Relaxed structures: Fm-3m K2Te(111) on P63/mmc Na3P(10-10)

3 cells of K2Te(111) on 2 of Na3P(10-10), with [11-2] along [1-210]; the film is strained by +1.3% and −1.6% in the plane and +0.2% along its normal. The learned potential PET-MAD placed the film on the substrate, for up to three pairs of terminations. DFT then relaxed up to 6 Å on each side of the interface, with the rest of the substrate held and the rest of the film rigid, and the same atoms of each slab alone.

The interface (24 K, 72 Na, 24 P and 12 Te atoms), relaxed in r2SCAN+rVV10:
132
Lattice="-9.7981 0 0 -4.8991 -8.7345 0 0 0 57.6" pbc="T T F"
Na -9.796 -2.181 7.224
Na -4.897 -2.181 7.224
Na -12.247 -8.092 8.6
Na -7.348 -8.092 8.6
Na -12.249 -5.021 8.599
Na -7.35 -5.021 8.599
P -7.348 -2.189 8.677
P -2.448 -2.189 8.677
P -9.799 -6.554 9.87
P -4.899 -6.554 9.87
Na -9.804 -3.663 10.04
Na -4.905 -3.663 10.04
Na -9.798 -0.711 10.047
Na -4.899 -0.711 10.047
Na -12.247 -6.56 11.373
Na -7.348 -6.56 11.373
Na -7.351 -2.198 11.473
Na -2.451 -2.198 11.473
Na -9.798 -8.022 12.84
Na -4.899 -8.022 12.84
Na -9.798 -5.08 12.84
Na -4.899 -5.08 12.84
P -9.798 -2.184 12.84
P -4.899 -2.184 12.84
P -12.248 -6.551 14.255
P -7.349 -6.551 14.255
Na -7.349 -3.655 14.255
Na -2.45 -3.655 14.255
Na -7.349 -0.713 14.255
Na -2.45 -0.713 14.255
Na -9.798 -6.551 15.669
Na -4.899 -6.551 15.669
Na -9.798 -2.184 15.669
Na -4.899 -2.184 15.669
Na -12.248 -8.022 17.083
Na -7.349 -8.022 17.083
Na -12.248 -5.08 17.083
Na -7.349 -5.08 17.083
P -7.349 -2.184 17.083
P -2.45 -2.184 17.083
P -9.798 -6.551 18.497
P -4.899 -6.551 18.497
Na -9.798 -3.655 18.497
Na -4.899 -3.655 18.497
Na -9.798 -0.713 18.497
Na -4.899 -0.713 18.497
Na -12.248 -6.551 19.911
Na -7.349 -6.551 19.911
Na -7.349 -2.184 19.911
Na -2.45 -2.184 19.911
Na -9.798 -8.022 21.326
Na -4.899 -8.022 21.326
Na -9.798 -5.08 21.326
Na -4.899 -5.08 21.326
P -9.798 -2.184 21.326
P -4.899 -2.184 21.326
P -12.248 -6.551 22.74
P -7.349 -6.551 22.74
Na -7.349 -3.655 22.74
Na -2.45 -3.655 22.74
Na -7.349 -0.713 22.74
Na -2.45 -0.713 22.74
Na -9.798 -6.551 24.154
Na -4.899 -6.551 24.154
Na -9.798 -2.184 24.154
Na -4.899 -2.184 24.154
Na -12.248 -8.022 25.568
Na -7.349 -8.022 25.568
Na -12.248 -5.08 25.568
Na -7.349 -5.08 25.568
P -7.349 -2.184 25.568
P -2.45 -2.184 25.568
Na -4.927 -3.651 26.876
Na -4.908 -0.721 26.883
P -9.888 -6.58 26.964
P -4.991 -6.524 26.965
Na -9.734 -3.659 27.033
Na -9.752 -0.709 27.041
Na -2.475 -2.212 28.341
Na -7.47 -6.865 28.388
Na -12.372 -6.244 28.39
Na -7.32 -2.178 28.711
Na -10.375 -8.244 29.613
Na -5.494 -4.843 29.631
Na -4.797 -7.825 29.762
Na -9.696 -5.273 29.752
P -9.875 -2.191 29.851
P -4.762 -2.178 30.05
Na -2.405 -3.743 30.94
Na -2.399 -0.629 30.904
P -12.131 -6.624 31.186
P -7.239 -6.493 31.186
Na -8.274 -3.827 31.848
Na -8.222 -0.58 31.811
Na -9.599 -7.452 32.369
Na -4.702 -5.713 32.379
K -5.54 -2.222 33.564
K -6.219 -7.945 34.069
K -11.12 -5.238 34.085
Te -9.181 -2.222 34.693
Te -9.349 -8.11 35.34
Te -4.45 -5.067 35.347
K -12.643 -8.145 36.264
K -7.744 -5.039 36.262
K -2.705 -2.221 36.353
K -9.269 -8.048 38.706
K -4.37 -5.136 38.706
K -9.269 -2.225 38.706
Te -12.554 -8.047 39.884
Te -7.655 -5.136 39.884
Te -2.756 -2.224 39.884
K -6.039 -8.049 41.066
K -10.938 -5.137 41.066
K -6.039 -2.226 41.066
K -12.535 -8.048 43.411
K -7.636 -5.136 43.411
K -2.737 -2.225 43.411
Te -6.022 -8.047 44.589
Te -10.921 -5.136 44.589
Te -6.022 -2.224 44.589
K -9.305 -8.049 45.77
K -4.406 -5.137 45.77
K -9.305 -2.226 45.77
K -5.99 -8.039 48.101
K -10.889 -5.127 48.101
K -5.99 -2.216 48.101
Te -9.282 -8.047 49.316
Te -4.383 -5.136 49.316
Te -9.282 -2.224 49.316
K -12.564 -8.047 50.432
K -7.665 -5.135 50.432
K -2.766 -2.224 50.432

The strained slab of Fm-3m K2Te(111) alone (24 K and 12 Te atoms), relaxed in r2SCAN+rVV10:
36
Lattice="-9.7981 0 0 -4.8991 -8.7345 0 0 0 30.24" pbc="T T F"
K -6.041 -2.223 6.933
K -6.042 -8.047 6.955
K -10.941 -5.133 6.955
Te -9.322 -8.051 8.045
Te -4.423 -5.134 8.044
Te -9.319 -2.225 8.046
K -12.595 -8.052 9.26
K -7.697 -5.139 9.26
K -2.8 -2.228 9.264
K -9.275 -8.052 11.581
K -4.376 -5.14 11.581
K -9.275 -2.228 11.581
Te -12.56 -8.051 12.758
Te -7.661 -5.139 12.758
Te -2.762 -2.228 12.758
K -6.045 -8.052 13.94
K -10.944 -5.141 13.94
K -6.045 -2.229 13.94
K -12.541 -8.052 16.285
K -7.642 -5.14 16.285
K -2.743 -2.228 16.285
Te -6.028 -8.051 17.463
Te -10.927 -5.139 17.463
Te -6.028 -2.228 17.463
K -9.311 -8.052 18.645
K -4.412 -5.141 18.645
K -9.311 -2.229 18.645
K -5.996 -8.042 20.976
K -10.895 -5.131 20.976
K -5.996 -2.219 20.976
Te -9.288 -8.051 22.191
Te -4.389 -5.139 22.191
Te -9.288 -2.228 22.191
K -12.571 -8.05 23.307
K -7.671 -5.139 23.307
K -2.772 -2.227 23.307
